Relaxed structures from a DFT study of an adlayer of NO on Al/Ni-terminated NiAl(110)

They can include metastable forms and reference structures, such as a clean host or a free molecule. Learned potentials proposed many of the starting structures, and made any amorphous part.

A slab (Al32N10Ni32O10), relaxed in rev-vdW-DF2 with the first 32 atoms held:
84
Lattice="9.9787 0 0 -3.3262 9.408 0 0 0 22.5" pbc="T T F"
Ni 0 0 6
Al 2.495 0 6
Ni 4.989 0 6
Al 7.484 0 6
Al -0.832 2.352 6
Ni 1.663 2.352 6
Al 4.158 2.352 6
Ni 6.652 2.352 6
Ni -1.663 4.704 6
Al 0.832 4.704 6
Ni 3.326 4.704 6
Al 5.821 4.704 6
Al -2.495 7.056 6
Ni 0 7.056 6
Al 2.495 7.056 6
Ni 4.989 7.056 6
Al 0.832 1.176 8.037
Ni 3.326 1.176 8.037
Al 5.821 1.176 8.037
Ni 8.316 1.176 8.037
Ni 0 3.528 8.037
Al 2.495 3.528 8.037
Ni 4.989 3.528 8.037
Al 7.484 3.528 8.037
Al -0.832 5.88 8.037
Ni 1.663 5.88 8.037
Al 4.158 5.88 8.037
Ni 6.653 5.88 8.037
Ni -1.663 8.232 8.037
Al 0.832 8.232 8.037
Ni 3.326 8.232 8.037
Al 5.821 8.232 8.037
Al -0.785 2.342 10.036
Al 4.172 2.362 10.046
Al 0.869 4.728 9.998
Al 5.836 4.739 9.999
Al 2.488 7.041 10.032
Al 7.443 7.056 10.032
Al -0.869 9.405 9.978
Al 4.147 9.39 9.967
Ni 4.99 0.029 10.107
Ni -0.045 7.047 10.086
Ni 4.961 7.08 10.138
Ni 9.964 0.005 10.195
Ni 1.682 2.36 10.221
Ni 6.708 2.361 10.175
Ni 3.334 4.67 10.16
Ni 8.308 4.658 10.154
Ni 3.052 1.019 12.05
Ni 8.124 0.999 12.016
Ni 0.254 3.733 12.043
Ni 5.135 3.741 12.006
Al -0.955 5.97 12.009
Al 0.838 8.207 11.955
Al 4.045 5.929 12.149
Ni -1.7 8.421 12.146
Ni 3.298 8.403 12.067
Al 5.716 1.241 12.171
Al 7.719 3.376 12.205
Ni 6.604 5.681 12.196
Ni 1.545 5.826 12.197
Al 5.877 8.122 12.166
Al 0.693 1.233 12.339
Al 2.687 3.422 12.34
N 4.188 2.318 12.909
N -0.816 2.376 12.953
N -2.167 6.88 13.314
N 2.048 7.489 13.308
N 6.482 4.184 13.415
N 0.141 5.184 13.395
N -0.298 8.996 13.354
N 4.505 9.107 13.386
N 5.214 6.721 13.495
N 2.895 4.932 13.556
O 5.062 1.654 13.829
O 0.016 1.812 13.963
O -2.18 6.859 14.541
O 2.073 7.48 14.527
O 6.293 4.263 14.617
O 0.198 5.15 14.609
O -0.262 9.005 14.566
O 4.419 9.165 14.588
O 5.312 6.656 14.704
O 2.778 5.137 14.755

A slab (Al32N10Ni32O10), relaxed in rev-vdW-DF2 with the first 32 atoms held:
84
Lattice="9.9787 0 0 -3.3262 9.408 0 0 0 22.5" pbc="T T F"
Ni 0 0 6
Al 2.495 0 6
Ni 4.989 0 6
Al 7.484 0 6
Al -0.832 2.352 6
Ni 1.663 2.352 6
Al 4.158 2.352 6
Ni 6.652 2.352 6
Ni -1.663 4.704 6
Al 0.832 4.704 6
Ni 3.326 4.704 6
Al 5.821 4.704 6
Al -2.495 7.056 6
Ni 0 7.056 6
Al 2.495 7.056 6
Ni 4.989 7.056 6
Al 0.832 1.176 8.037
Ni 3.326 1.176 8.037
Al 5.821 1.176 8.037
Ni 8.316 1.176 8.037
Ni 0 3.528 8.037
Al 2.495 3.528 8.037
Ni 4.989 3.528 8.037
Al 7.484 3.528 8.037
Al -0.832 5.88 8.037
Ni 1.663 5.88 8.037
Al 4.158 5.88 8.037
Ni 6.653 5.88 8.037
Ni -1.663 8.232 8.037
Al 0.832 8.232 8.037
Ni 3.326 8.232 8.037
Al 5.821 8.232 8.037
Al 0.85 4.699 9.938
Al 4.168 9.403 9.926
Al -0.796 2.335 10.018
Al 5.822 4.74 9.998
Al 2.486 7.051 10.046
Al 7.44 7.055 10.031
Al -0.855 9.399 9.981
Al 4.159 2.39 10.053
Ni 8.283 4.657 10.128
Ni -0.021 7.091 10.119
Ni 0.019 0.014 10.199
Ni 4.962 0.033 10.173
Ni 1.687 2.331 10.239
Ni 6.693 2.349 10.188
Ni 4.935 7.044 10.195
Ni 3.344 4.732 10.287
Ni 3.118 1.006 12.046
Ni 8.148 0.969 12.023
Ni 0.211 3.675 11.978
Ni 5.12 3.807 12.038
Ni 1.513 5.65 12.008
Al -0.946 5.947 11.976
Ni 3.418 8.463 11.957
Al 5.929 8.126 12.134
Al 5.692 1.268 12.178
Al 7.706 3.377 12.196
Ni 6.588 5.721 12.179
Al 0.898 8.178 12.155
Ni -1.606 8.4 12.19
Al 0.67 1.24 12.292
Al 2.649 3.427 12.363
Al 3.954 5.971 12.553
N 4.2 2.377 12.919
N 9.134 2.366 12.947
N 2.416 7.102 12.867
N 0.172 5.099 13.321
N -2.055 6.849 13.323
N 6.496 4.23 13.404
N 4.172 9.354 13.433
N 2.458 0.057 13.512
N 5.369 6.87 13.562
O 5.05 1.695 13.844
O 1.538 7.732 13.814
O 0.044 1.801 13.932
N 3 4.648 13.863
O 0.197 5.072 14.535
O -2.063 6.812 14.545
O 6.342 4.308 14.615
O 4.168 9.331 14.618
O 2.542 0.014 14.695
O 5.592 6.798 14.775
O 2.688 4.842 15.006

A slab (Al32N10Ni32O10), relaxed in rev-vdW-DF2 with the first 32 atoms held:
84
Lattice="9.9787 0 0 -3.3262 9.408 0 0 0 22.5" pbc="T T F"
Ni 0 0 6
Al 2.495 0 6
Ni 4.989 0 6
Al 7.484 0 6
Al -0.832 2.352 6
Ni 1.663 2.352 6
Al 4.158 2.352 6
Ni 6.652 2.352 6
Ni -1.663 4.704 6
Al 0.832 4.704 6
Ni 3.326 4.704 6
Al 5.821 4.704 6
Al -2.495 7.056 6
Ni 0 7.056 6
Al 2.495 7.056 6
Ni 4.989 7.056 6
Al 0.832 1.176 8.037
Ni 3.326 1.176 8.037
Al 5.821 1.176 8.037
Ni 8.316 1.176 8.037
Ni 0 3.528 8.037
Al 2.495 3.528 8.037
Ni 4.989 3.528 8.037
Al 7.484 3.528 8.037
Al -0.832 5.88 8.037
Ni 1.663 5.88 8.037
Al 4.158 5.88 8.037
Ni 6.653 5.88 8.037
Ni -1.663 8.232 8.037
Al 0.832 8.232 8.037
Ni 3.326 8.232 8.037
Al 5.821 8.232 8.037
Al 4.151 2.391 9.928
Al 7.454 7.066 9.924
Al 7.455 0.014 10.044
Al 2.461 0.05 10.047
Al 9.126 2.337 10.03
Ni 0.001 0.05 10.146
Ni 6.648 2.392 10.054
Al 0.786 4.734 10.106
Al 5.791 4.714 10.054
Ni 8.249 4.669 10.083
Ni 0.005 7.126 10.135
Al 2.472 7.061 10.062
Ni 1.616 9.371 10.114
Ni 1.635 2.385 10.171
Ni 3.273 4.737 10.216
Ni 4.916 7.058 10.186
Ni -1.804 8.056 11.922
Al 5.817 1.167 11.96
Ni 3.408 1.476 11.953
Ni 4.824 3.412 11.995
Ni -0.475 3.539 12.033
Al -0.863 5.853 12.048
Ni 6.777 6.103 11.978
Ni 8.217 1.244 12.058
Al 5.671 8.349 12.086
Ni 1.597 6.103 12.198
Ni 3.201 8.151 12.239
Al 2.295 3.73 12.268
Al 4.231 5.847 12.256
Al 0.703 8.383 12.269
Al 0.897 1.117 12.444
N 2.434 0.083 12.866
N 5.716 4.853 12.954
Al 7.33 3.641 13.056
N 0.913 2.853 13.237
N 6.973 7.479 13.334
N 9.323 0.461 13.43
N 3.937 2.55 13.401
N 6.898 1.779 13.45
N 2.81 5.308 13.505
N 0.266 6.157 13.57
O -0.021 8.943 13.866
O -0.072 3.416 13.957
N 3.244 8.249 13.994
O 6.33 4.568 14.232
O 7.116 7.436 14.535
O 9.118 0.434 14.647
O 6.875 1.262 14.603
O 4.035 2.467 14.587
O 2.693 5.374 14.737
O 0.423 6.205 14.751
O 3.039 7.796 15.039

A slab (Al32N12Ni32O12), relaxed in rev-vdW-DF2 with the first 32 atoms held:
88
Lattice="9.9787 0 0 -3.3262 9.408 0 0 0 22.5" pbc="T T F"
Ni 0 0 6
Al 2.495 0 6
Ni 4.989 0 6
Al 7.484 0 6
Al -0.832 2.352 6
Ni 1.663 2.352 6
Al 4.158 2.352 6
Ni 6.652 2.352 6
Ni -1.663 4.704 6
Al 0.832 4.704 6
Ni 3.326 4.704 6
Al 5.821 4.704 6
Al -2.495 7.056 6
Ni 0 7.056 6
Al 2.495 7.056 6
Ni 4.989 7.056 6
Al 0.832 1.176 8.037
Ni 3.326 1.176 8.037
Al 5.821 1.176 8.037
Ni 8.316 1.176 8.037
Ni 0 3.528 8.037
Al 2.495 3.528 8.037
Ni 4.989 3.528 8.037
Al 7.484 3.528 8.037
Al -0.832 5.88 8.037
Ni 1.663 5.88 8.037
Al 4.158 5.88 8.037
Ni 6.653 5.88 8.037
Ni -1.663 8.232 8.037
Al 0.832 8.232 8.037
Ni 3.326 8.232 8.037
Al 5.821 8.232 8.037
Ni 0.02 0.029 10.046
Al 4.18 2.336 10.025
Al 0.845 4.695 9.998
Al 5.843 4.706 9.976
Ni 4.969 7.028 10.046
Al -0.826 9.387 9.976
Al 4.19 9.385 10.025
Ni 5.005 0.003 10.139
Ni 1.695 2.342 10.127
Ni 6.655 2.337 10.139
Al -0.826 2.359 10.083
Ni 3.346 4.678 10.127
Al 2.49 7.048 10.083
Al 7.44 7.087 10.104
Ni -1.636 4.753 10.173
Ni -0.038 7.014 10.173
Ni 3.217 0.973 12.059
Ni 8.277 1.027 12.062
Al 0.744 1.257 12.142
Al 2.679 3.397 12.133
Al 7.617 3.432 12.126
Ni 0.112 3.647 12.063
Ni 5.145 3.699 12.059
Ni 1.588 5.735 12.063
Ni 6.536 5.726 12.056
Al 4.052 5.936 12.142
Al 0.967 8.138 12.125
Ni 3.454 8.319 12.062
Ni -1.557 8.394 12.055
Al 5.742 1.232 12.165
Al -0.91 5.935 12.343
N -2.345 6.95 13.032
N 4.233 2.299 13.158
N 9.564 0.374 13.315
N 4.499 7.322 13.315
N 7.18 1.936 13.41
N 1.26 2.818 13.407
N 5.868 4.699 13.446
N 2.754 4.929 13.406
N 2.23 9.049 13.41
N -0.81 9.366 13.446
N -1.119 4.254 13.466
N 0.605 6.693 13.466
Al 5.858 8.206 14.307
O 4.21 2.315 14.408
O 7.322 7.171 14.357
O 7.267 1.851 14.629
O 1.207 2.96 14.62
O 5.848 4.665 14.631
O 2.603 4.931 14.619
O 2.338 8.996 14.628
O -0.785 9.396 14.631
O 9.452 0.538 14.721
O -0.994 4.103 14.679
O 0.789 6.626 14.679
O 4.307 7.373 14.721

A slab (Al32N12Ni32O12), relaxed in rev-vdW-DF2 with the first 32 atoms held:
88
Lattice="9.9787 0 0 -3.3262 9.408 0 0 0 22.5" pbc="T T F"
Ni 0 0 6
Al 2.495 0 6
Ni 4.989 0 6
Al 7.484 0 6
Al -0.832 2.352 6
Ni 1.663 2.352 6
Al 4.158 2.352 6
Ni 6.652 2.352 6
Ni -1.663 4.704 6
Al 0.832 4.704 6
Ni 3.326 4.704 6
Al 5.821 4.704 6
Al -2.495 7.056 6
Ni 0 7.056 6
Al 2.495 7.056 6
Ni 4.989 7.056 6
Al 0.832 1.176 8.037
Ni 3.326 1.176 8.037
Al 5.821 1.176 8.037
Ni 8.316 1.176 8.037
Ni 0 3.528 8.037
Al 2.495 3.528 8.037
Ni 4.989 3.528 8.037
Al 7.484 3.528 8.037
Al -0.832 5.88 8.037
Ni 1.663 5.88 8.037
Al 4.158 5.88 8.037
Ni 6.653 5.88 8.037
Ni -1.663 8.232 8.037
Al 0.832 8.232 8.037
Ni 3.326 8.232 8.037
Al 5.821 8.232 8.037
Al 0.821 4.689 9.995
Al 5.81 4.689 9.995
Al -0.842 9.393 9.995
Al 4.147 9.393 9.995
Ni 4.975 0.02 10.133
Ni 9.964 0.02 10.132
Ni 1.686 2.345 10.132
Ni 6.676 2.345 10.132
Al -0.823 2.365 10.063
Al 4.166 2.365 10.063
Ni 3.311 4.724 10.133
Ni 8.3 4.724 10.133
Ni 0.023 7.049 10.132
Ni 5.012 7.049 10.132
Al -2.486 7.069 10.063
Al 2.503 7.069 10.063
Ni 3.234 1.05 12.008
Ni 8.224 1.05 12.008
Ni 1.571 5.754 12.009
Ni 6.56 5.754 12.008
Ni 0.06 3.618 12.056
Ni 5.049 3.617 12.056
Ni -1.603 8.321 12.056
Ni 3.386 8.321 12.056
Al 0.755 1.257 12.16
Al 5.745 1.257 12.159
Al 2.593 3.485 12.159
Al 7.582 3.485 12.16
Al -0.908 5.961 12.159
Al 4.082 5.961 12.16
Al 0.93 8.189 12.16
Al 5.92 8.189 12.16
N 1.225 2.822 13.42
N 6.214 2.822 13.42
N -1.08 4.45 13.421
N 3.91 4.451 13.421
N -0.438 7.526 13.421
N 4.551 7.527 13.42
N -2.741 9.155 13.421
N 2.247 9.154 13.421
N 3.215 1.021 13.743
N 8.205 1.021 13.744
N 1.55 5.725 13.744
N 6.54 5.724 13.743
O 1.075 2.865 14.652
O 6.064 2.865 14.652
O -0.989 4.323 14.652
O 4.001 4.323 14.652
O -0.587 7.569 14.652
O 4.402 7.57 14.652
O -2.651 9.028 14.652
O 2.338 9.027 14.652
O 3.016 0.735 14.843
O 8.006 0.735 14.843
O 1.351 5.439 14.843
O 6.342 5.438 14.842

A slab (Al32N12Ni32O12), relaxed in rev-vdW-DF2 with the first 32 atoms held:
88
Lattice="9.9787 0 0 -3.3262 9.408 0 0 0 22.5" pbc="T T F"
Ni 0 0 6
Al 2.495 0 6
Ni 4.989 0 6
Al 7.484 0 6
Al -0.832 2.352 6
Ni 1.663 2.352 6
Al 4.158 2.352 6
Ni 6.652 2.352 6
Ni -1.663 4.704 6
Al 0.832 4.704 6
Ni 3.326 4.704 6
Al 5.821 4.704 6
Al -2.495 7.056 6
Ni 0 7.056 6
Al 2.495 7.056 6
Ni 4.989 7.056 6
Al 0.832 1.176 8.037
Ni 3.326 1.176 8.037
Al 5.821 1.176 8.037
Ni 8.316 1.176 8.037
Ni 0 3.528 8.037
Al 2.495 3.528 8.037
Ni 4.989 3.528 8.037
Al 7.484 3.528 8.037
Al -0.832 5.88 8.037
Ni 1.663 5.88 8.037
Al 4.158 5.88 8.037
Ni 6.653 5.88 8.037
Ni -1.663 8.232 8.037
Al 0.832 8.232 8.037
Ni 3.326 8.232 8.037
Al 5.821 8.232 8.037
Al 2.495 0 10.037
Al -0.831 2.352 9.999
Al 4.158 2.352 9.978
Al 5.821 4.704 10.037
Al -2.494 7.056 9.978
Al 2.495 7.056 9.999
Ni 0.018 0.001 10.144
Al 7.484 0 10.072
Ni 1.668 2.335 10.144
Ni 6.648 2.369 10.144
Al 0.832 4.704 10.072
Ni 3.344 4.705 10.143
Ni 8.298 4.702 10.144
Ni 4.994 7.039 10.144
Ni -0.004 7.073 10.144
Ni 1.646 9.406 10.144
Al 5.937 1.094 12.149
Ni 3.445 1.342 12.077
Ni 8.399 1.293 12.054
Ni -0.082 3.41 12.054
Ni 4.872 3.361 12.077
Al 2.379 3.61 12.149
Al -0.716 5.798 12.149
Ni 1.747 5.997 12.053
Ni 6.771 6.046 12.077
Ni -1.78 8.065 12.077
Ni 3.244 8.114 12.054
Al 5.705 8.314 12.149
Al 0.953 1.09 12.181
Al 7.364 3.613 12.182
Al 4.279 5.794 12.181
Al 0.712 8.317 12.182
N 5.822 4.703 13.193
N -0.83 9.407 13.193
N 9.497 0.399 13.427
N 7.19 2.029 13.428
N 1.126 2.673 13.427
N -1.179 4.306 13.428
N 2.844 5.103 13.427
N 0.537 6.732 13.428
N 4.452 7.377 13.427
N 2.147 9.009 13.428
N 4.153 2.355 13.462
N 7.479 7.059 13.461
O 2.494 0 14.44
O 5.821 4.704 14.44
O 9.404 0.524 14.646
O 7.338 1.98 14.646
O 4.151 2.357 14.648
O 0.978 2.72 14.646
O -1.084 4.183 14.646
O 2.751 5.228 14.646
O 0.685 6.684 14.646
O 7.478 7.061 14.647
O 4.303 7.423 14.646
O 2.242 8.885 14.646

A slab (Al32N12Ni32O12), relaxed in rev-vdW-DF2 with the first 32 atoms held:
88
Lattice="9.9787 0 0 -3.3262 9.408 0 0 0 22.5" pbc="T T F"
Ni 0 0 6
Al 2.495 0 6
Ni 4.989 0 6
Al 7.484 0 6
Al -0.832 2.352 6
Ni 1.663 2.352 6
Al 4.158 2.352 6
Ni 6.652 2.352 6
Ni -1.663 4.704 6
Al 0.832 4.704 6
Ni 3.326 4.704 6
Al 5.821 4.704 6
Al -2.495 7.056 6
Ni 0 7.056 6
Al 2.495 7.056 6
Ni 4.989 7.056 6
Al 0.832 1.176 8.037
Ni 3.326 1.176 8.037
Al 5.821 1.176 8.037
Ni 8.316 1.176 8.037
Ni 0 3.528 8.037
Al 2.495 3.528 8.037
Ni 4.989 3.528 8.037
Al 7.484 3.528 8.037
Al -0.832 5.88 8.037
Ni 1.663 5.88 8.037
Al 4.158 5.88 8.037
Ni 6.653 5.88 8.037
Ni -1.663 8.232 8.037
Al 0.832 8.232 8.037
Ni 3.326 8.232 8.037
Al 5.821 8.232 8.037
Al 2.517 0.002 9.975
Ni 1.642 2.324 10.046
Al 0.864 4.681 10.024
Ni 3.346 4.734 10.046
Al 5.826 4.683 9.975
Al -2.473 7.041 10.025
Al 4.171 9.399 9.999
Al 9.142 2.344 10.083
Al 4.113 2.384 10.106
Ni -1.648 4.708 10.14
Ni 0.002 7.04 10.14
Ni 5.021 7.046 10.126
Al 2.5 7.064 10.083
Ni -3.306 9.382 10.126
Ni 5.017 0.05 10.173
Ni 6.614 2.309 10.173
Ni 3.209 1.021 12.055
Ni 8.24 1.032 12.064
Al 0.727 1.235 12.142
Al 7.617 3.435 12.123
Ni 0.125 3.616 12.061
Ni 5.096 3.69 12.055
Ni 1.622 5.733 12.061
Ni 6.542 5.678 12.057
Al 4.068 5.959 12.142
Al 0.964 8.137 12.123
Al 6.005 8.102 12.133
Ni -1.509 8.404 12.057
Ni 3.437 8.351 12.064
Al -0.91 5.936 12.168
Al 5.747 1.228 12.347
N 4.309 2.245 13.03
N -2.42 7.003 13.157
N 1.17 2.621 13.316
N 2.908 5.079 13.316
N 2.529 0.002 13.445
N 9.406 0.227 13.406
N -1.1 4.342 13.411
N 5.83 4.671 13.445
N 0.529 6.646 13.411
N 4.585 7.521 13.406
N 7.26 1.996 13.468
N 2.201 8.954 13.468
Al 2.532 3.502 14.306
O 3.995 2.467 14.355
O -2.446 7.021 14.407
O 9.259 0.23 14.62
O -0.993 4.284 14.629
O 5.852 4.707 14.63
O 0.62 6.564 14.629
O 4.533 7.658 14.62
O -0.823 9.378 14.63
O 7.454 1.937 14.681
O 0.978 2.675 14.721
O 2.794 5.242 14.721
O 2.321 8.791 14.681

A slab (Al32N13Ni32O13), relaxed in rev-vdW-DF2 with the first 32 atoms held:
90
Lattice="9.9787 0 0 -3.3262 9.408 0 0 0 22.5" pbc="T T F"
Ni 0 0 6
Al 2.495 0 6
Ni 4.989 0 6
Al 7.484 0 6
Al -0.832 2.352 6
Ni 1.663 2.352 6
Al 4.158 2.352 6
Ni 6.652 2.352 6
Ni -1.663 4.704 6
Al 0.832 4.704 6
Ni 3.326 4.704 6
Al 5.821 4.704 6
Al -2.495 7.056 6
Ni 0 7.056 6
Al 2.495 7.056 6
Ni 4.989 7.056 6
Al 0.832 1.176 8.037
Ni 3.326 1.176 8.037
Al 5.821 1.176 8.037
Ni 8.316 1.176 8.037
Ni 0 3.528 8.037
Al 2.495 3.528 8.037
Ni 4.989 3.528 8.037
Al 7.484 3.528 8.037
Al -0.832 5.88 8.037
Ni 1.663 5.88 8.037
Al 4.158 5.88 8.037
Ni 6.653 5.88 8.037
Ni -1.663 8.232 8.037
Al 0.832 8.232 8.037
Ni 3.326 8.232 8.037
Al 5.821 8.232 8.037
Al 2.514 0.028 9.983
Al 7.5 0.005 10.009
Al 0.831 4.721 10.009
Al 5.814 4.695 9.999
Al 7.469 7.035 10.047
Ni 0.022 0 10.128
Ni 5 0.005 10.142
Ni 6.659 2.335 10.148
Al 9.15 2.338 10.051
Ni 1.663 2.364 10.142
Al 4.16 2.355 10.055
Ni 3.308 4.705 10.148
Ni 8.312 4.673 10.109
Ni 4.96 7.042 10.109
Ni -0.008 7.077 10.128
Al 2.48 7.054 10.051
Ni -1.579 8.351 11.939
Ni 6.577 5.774 12.047
Ni 8.172 1.047 12.138
Ni 3.251 1.071 12.096
Al 5.657 1.277 12.148
Al 2.644 3.408 12.148
Al 7.584 3.478 12.123
Ni 0.121 3.644 12.068
Ni 5.07 3.642 12.091
Ni 1.589 5.703 12.138
Al -0.906 5.918 12.107
Al 4.078 5.957 12.123
Al 5.881 8.175 12.107
Ni 3.395 8.384 12.068
Al 0.686 1.222 12.163
Al 0.922 8.111 12.162
N 8.982 2.631 13.304
N 2.815 6.992 13.305
N 6.844 0.355 13.414
N 6.209 2.89 13.45
N 1.38 4.22 13.414
N 3.98 4.464 13.449
N 7.796 5.08 13.396
N 5.518 6.691 13.396
N 9.542 0.138 13.486
N 4.265 0.152 13.464
N 2.046 1.719 13.465
N 0.276 6.692 13.485
N -1.624 8.289 13.681
O 9.015 2.61 14.521
O 2.783 7.016 14.521
O 6.905 0.29 14.62
O 1.298 4.256 14.62
O 7.685 5.114 14.615
O 5.586 6.598 14.615
O 9.405 0.24 14.695
O 4.214 0.251 14.679
O 2.157 1.704 14.68
O 6.159 2.978 14.659
O 4.08 4.446 14.659
O 0.418 6.597 14.694
O -1.493 8.473 14.81

A slab (Al32N13Ni32O13), relaxed in rev-vdW-DF2 with the first 32 atoms held:
90
Lattice="9.9787 0 0 -3.3262 9.408 0 0 0 22.5" pbc="T T F"
Ni 0 0 6
Al 2.495 0 6
Ni 4.989 0 6
Al 7.484 0 6
Al -0.832 2.352 6
Ni 1.663 2.352 6
Al 4.158 2.352 6
Ni 6.652 2.352 6
Ni -1.663 4.704 6
Al 0.832 4.704 6
Ni 3.326 4.704 6
Al 5.821 4.704 6
Al -2.495 7.056 6
Ni 0 7.056 6
Al 2.495 7.056 6
Ni 4.989 7.056 6
Al 0.832 1.176 8.037
Ni 3.326 1.176 8.037
Al 5.821 1.176 8.037
Ni 8.316 1.176 8.037
Ni 0 3.528 8.037
Al 2.495 3.528 8.037
Ni 4.989 3.528 8.037
Al 7.484 3.528 8.037
Al -0.832 5.88 8.037
Ni 1.663 5.88 8.037
Al 4.158 5.88 8.037
Ni 6.653 5.88 8.037
Ni -1.663 8.232 8.037
Al 0.832 8.232 8.037
Ni 3.326 8.232 8.037
Al 5.821 8.232 8.037
Al 2.515 0.028 9.983
Al 7.5 0.005 10.009
Al 0.831 4.72 10.009
Al 5.814 4.695 9.999
Al 7.469 7.035 10.047
Ni 5 0.004 10.142
Ni 6.659 2.335 10.147
Al 9.151 2.337 10.051
Ni 1.664 2.363 10.142
Al 4.16 2.355 10.055
Ni 3.308 4.703 10.148
Ni 8.313 4.672 10.108
Ni 4.961 7.043 10.108
Ni -0.008 7.077 10.129
Al 2.48 7.054 10.051
Ni -3.303 9.407 10.128
Ni -1.577 8.351 11.94
Ni 6.577 5.775 12.046
Ni 8.173 1.048 12.137
Ni 3.253 1.069 12.096
Al 5.657 1.278 12.147
Al 2.646 3.405 12.148
Al 7.584 3.478 12.122
Ni 0.121 3.642 12.069
Ni 5.07 3.643 12.092
Ni 1.589 5.699 12.138
Al -0.906 5.916 12.107
Al 4.076 5.959 12.122
Al 5.881 8.175 12.106
Ni 3.396 8.385 12.067
Al 0.687 1.22 12.161
Al 0.924 8.108 12.163
N 8.979 2.632 13.305
N 2.809 6.995 13.302
N 6.844 0.358 13.413
N 1.383 4.216 13.415
N 7.793 5.078 13.394
N 5.515 6.692 13.393
N 4.26 0.146 13.467
N 9.541 0.138 13.484
N 2.048 1.713 13.466
N 6.208 2.892 13.45
N 3.982 4.468 13.45
N 0.274 6.684 13.486
N -1.625 8.285 13.682
O 9.01 2.61 14.521
O 2.78 7.017 14.519
O 6.907 0.293 14.619
O 1.301 4.254 14.621
O 7.682 5.112 14.614
O 5.584 6.599 14.614
O 4.21 0.248 14.68
O 9.404 0.241 14.693
O 2.159 1.698 14.68
O 6.159 2.98 14.659
O 4.082 4.45 14.66
O 0.419 6.59 14.695
O -1.496 8.47 14.812

A slab (Al32N13Ni32O13), relaxed in rev-vdW-DF2 with the first 32 atoms held:
90
Lattice="9.9787 0 0 -3.3262 9.408 0 0 0 22.5" pbc="T T F"
Ni 0 0 6
Al 2.495 0 6
Ni 4.989 0 6
Al 7.484 0 6
Al -0.832 2.352 6
Ni 1.663 2.352 6
Al 4.158 2.352 6
Ni 6.652 2.352 6
Ni -1.663 4.704 6
Al 0.832 4.704 6
Ni 3.326 4.704 6
Al 5.821 4.704 6
Al -2.495 7.056 6
Ni 0 7.056 6
Al 2.495 7.056 6
Ni 4.989 7.056 6
Al 0.832 1.176 8.037
Ni 3.326 1.176 8.037
Al 5.821 1.176 8.037
Ni 8.316 1.176 8.037
Ni 0 3.528 8.037
Al 2.495 3.528 8.037
Ni 4.989 3.528 8.037
Al 7.484 3.528 8.037
Al -0.832 5.88 8.037
Ni 1.663 5.88 8.037
Al 4.158 5.88 8.037
Ni 6.653 5.88 8.037
Ni -1.663 8.232 8.037
Al 0.832 8.232 8.037
Ni 3.326 8.232 8.037
Al 5.821 8.232 8.037
Al 2.525 0.014 10.011
Al 7.517 0.007 9.994
Al 0.8 4.696 9.994
Al 5.792 4.689 10.011
Al 2.496 7.056 10.017
Ni 0.031 0.019 10.143
Ni 5.032 0.003 10.127
Ni 6.645 2.325 10.129
Al -0.831 2.351 10.087
Ni 1.672 2.378 10.129
Al 4.158 2.352 10.06
Ni 3.286 4.701 10.127
Ni 8.287 4.683 10.142
Ni 4.976 7.038 10.118
Al -2.494 7.055 10.07
Ni 0.015 7.073 10.117
Ni 1.557 5.761 12.032
Ni 6.534 5.775 12.05
Ni -1.542 8.334 12.049
Ni 3.434 8.351 12.032
Ni 8.276 1.017 12.14
Ni 3.296 1.113 12.093
Al 0.84 1.243 12.108
Al 2.57 3.485 12.15
Al 7.479 3.459 12.108
Ni 5.022 3.59 12.092
Ni 0.043 3.685 12.141
Al -0.888 5.947 12.103
Al 4.042 5.941 12.119
Al 0.948 8.17 12.118
Al 5.88 8.163 12.102
Al 5.747 1.218 12.15
N 2.498 7.054 13.208
N 7.034 0.249 13.407
N 4.397 0.26 13.433
N 3.922 4.441 13.432
N 1.285 4.455 13.406
N 5.275 6.752 13.432
N -0.28 7.354 13.433
N 2.22 1.987 13.453
N 6.102 2.717 13.452
N 7.736 5.627 13.486
N -2.743 8.478 13.486
N -0.409 1.193 13.562
N 8.73 3.505 13.562
O 2.497 7.055 14.436
O 7.056 0.168 14.609
O 4.312 0.3 14.647
O 4.007 4.4 14.646
O 1.263 4.537 14.609
O 5.333 6.678 14.647
O -0.338 7.428 14.648
O 2.288 1.921 14.669
O 6.034 2.784 14.668
O 7.638 5.727 14.676
O -2.645 8.375 14.675
O 9.519 1.191 14.754
O -1.199 3.507 14.754
